Relaxed surfaces of Ta13Nb2 (P42/mnm)

Miller indices refer to the conventional cell with roughly a = 10.2 Å, c = 5.3 Å. A slab's termination, or an adsorbate's site, needn't be the most stable one. Unless it was free, the lattice is the bulk crystal's, which may come from another functional.

A (201) slab (12 Nb and 78 Ta atoms), relaxed in r2SCAN:
90
Lattice="10.2047 0 0 0 14.7482 0 0 0 26.0043" pbc="T T F"
Ta 9.722 14.427 7.781
Ta 2.432 13.69 8.019
Nb 1.06 6.445 8.073
Ta 7.032 0.368 8.21
Ta 8.471 7.592 8.229
Ta 4.981 13.159 8.326
Ta 9.363 2.253 8.402
Ta 3.715 6.013 8.424
Ta 0.564 9.641 8.392
Ta 3.016 10.9 8.782
Ta 7.767 12.57 8.814
Ta 1.755 3.321 8.865
Ta 6.432 5.594 8.904
Ta 5.68 8.481 9.227
Ta 0.33 12.418 9.416
Nb 4.12 0.991 9.473
Nb 9.212 5.094 9.472
Ta 2.736 8.271 9.719
Ta 7.079 2.415 9.884
Ta 8.381 9.833 9.862
Ta 1.313 0.614 9.955
Ta 4.437 3.971 10.044
Ta 5.697 11.253 10.128
Ta 0.091 7.746 10.37
Ta 8.867 0.068 10.497
Ta 3.206 12.829 10.623
Ta 1.901 5.399 10.682
Ta 7.584 7.215 10.884
Nb 6.136 14.219 10.948
Ta 9.858 3.092 11.116
Ta 4.745 6.711 11.124
Nb 1.057 10.462 11.305
Ta 2.466 2.675 11.585
Ta 8.306 11.897 11.591
Ta 6.976 4.446 11.656
Ta 3.795 9.922 11.787
Ta 5.111 2.165 12.03
Ta 0.656 13.472 12.054
Ta 9.612 5.839 12.296
Ta 6.44 9.467 12.282
Ta 1.912 7.426 12.473
Ta 3.243 14.746 12.488
Ta 7.754 1.71 12.6
Nb 9.145 8.96 12.896
Ta 5.457 12.369 12.881
Ta 0.354 1.397 13.123
Nb 4.042 4.806 13.109
Ta 2.651 12.056 13.405
Ta 7.015 6.34 13.532
Ta 8.345 13.768 13.516
Ta 1.338 4.298 13.723
Ta 4.51 7.927 13.708
Ta 5.759 0.294 13.95
Ta 0.009 11.601 13.974
Ta 8.897 3.844 14.218
Ta 1.874 9.32 14.348
Ta 3.204 1.869 14.413
Ta 7.568 11.091 14.42
Nb 6.159 3.304 14.7
Ta 9.847 7.055 14.88
Ta 4.756 10.674 14.888
Ta 2.482 6.551 15.12
Nb 1.033 14.295 15.057
Ta 7.003 8.367 15.322
Ta 8.308 0.936 15.382
Ta 3.765 13.698 15.507
Ta 5.194 6.02 15.635
Ta 0.595 2.513 15.876
Ta 9.539 9.795 15.96
Ta 6.416 13.152 16.049
Ta 3.278 3.933 16.142
Ta 1.977 11.351 16.12
Ta 7.838 5.495 16.285
Nb 4.109 8.672 16.533
Nb 9.222 12.775 16.531
Ta 5.432 1.348 16.589
Ta 0.578 5.285 16.777
Ta 1.329 8.172 17.1
Ta 6.858 10.445 17.139
Ta 2.664 1.195 17.19
Ta 8.118 2.866 17.222
Ta 5.666 4.125 17.613
Ta 8.817 7.753 17.58
Ta 4.261 11.513 17.603
Ta 10.083 0.607 17.678
Ta 3.369 6.174 17.775
Ta 1.93 13.398 17.795
Nb 6.162 7.321 17.931
Ta 7.534 0.076 17.985
Ta 4.62 14.087 18.223

A (211) slab (12 Nb and 78 Ta atoms), relaxed in r2SCAN with the first 35 atoms held:
90
Lattice="11.51 0 0 -4.925 13.9016 0 0 0 25.2416" pbc="T T F"
Ta 8.13 0.21 10.826
Ta 7.612 6.435 10.84
Nb 3.019 0.609 10.915
Ta -2.796 9.463 10.862
Ta 1.761 8.278 11.107
Ta 5.421 1.993 11.342
Ta 6.387 13.82 11.309
Ta 0.83 2.665 11.547
Ta 4.122 9.616 11.547
Ta 7.749 3.337 11.753
Ta 1.857 5.412 11.786
Ta 6.484 10.954 11.988
Nb -1.359 4.721 12.18
Ta -0.469 9.769 12.233
Ta 5.04 5.12 12.269
Ta 0.632 12.797 12.255
Ta -2.55 12.293 12.509
Ta 6.384 8.034 12.569
Ta 3.192 3 12.916
Nb 3.848 12.35 12.913
Ta 10.079 1.524 13.045
Ta -2.238 7.611 12.972
Ta 3.517 7.446 13.124
Ta 7.191 1.09 13.436
Ta 0.629 7.012 13.515
Ta 1.436 0.925 13.588
Ta 7.516 5.535 13.644
Nb 1.934 10.087 13.647
Ta 4.324 0.502 13.991
Ta -3.177 10.144 14.051
Ta 5.667 3.415 14.291
Ta 5.15 9.64 14.305
Ta 6.251 12.668 14.327
Nb 0.556 3.814 14.38
Ta -0.702 11.483 14.572
Nb 0.6 11.33 7.835
Ta 3.914 5.154 8.005
Ta -2.462 10.353 8.137
Ta -1.837 13.395 8.088
Ta 6.479 6.608 8.235
Ta 2.926 12.727 8.186
Ta 4.312 2.035 8.465
Ta 10.231 0.15 8.595
Ta -2.57 7.612 8.601
Ta 7.521 1.934 8.838
Ta 3.07 9.412 8.841
Nb 1.272 1.503 8.933
Ta 1.745 6.6 8.99
Ta 8.845 4.727 9.145
Ta -0.057 9.202 9.24
Ta 0.239 4.398 9.419
Nb 6.349 9.172 9.531
Ta 0.672 13.758 9.452
Ta 5.998 4.249 9.573
Ta -3.837 12.195 9.586
Ta 4.765 11.711 9.912
Ta 3.128 3.768 10.104
Ta 9.976 2.388 10.181
Nb 4.386 6.896 10.21
Ta -1.032 11.705 10.156
Ta 1.894 11.215 10.533
Ta -0.757 6.902 10.586
Ta 8.849 3.174 14.777
Ta 2.969 5.176 14.762
Ta 1.655 12.778 14.944
Ta -1.639 5.89 15.072
Ta 5.333 6.492 15.219
Ta -0.614 8.732 15.232
Ta 8.946 0.271 15.375
Nb 7.709 7.967 15.593
Ta 3.037 2.222 15.659
Ta 2.697 8.221 15.69
Ta -2.905 13.013 15.703
Ta -0.062 1.593 15.954
Ta 3.862 11.27 15.992
Nb 6.375 1.61 16.193
Ta 0.726 6.327 16.39
Ta 6.779 10.723 16.403
Ta 7.392 4.756 16.471
Ta 1.046 10.605 16.64
Ta -1.957 10.522 16.829
Nb -0.418 13.175 16.877
Ta 4.691 3.98 16.969
Ta 5.089 8.712 17.003
Ta 1.699 3.949 17.147
Ta -1.148 4.196 17.069
Ta 5.725 13.166 17.212
Ta 8.916 2.028 17.44
Ta 3.394 6.258 17.418
Ta 2.548 13.173 17.527
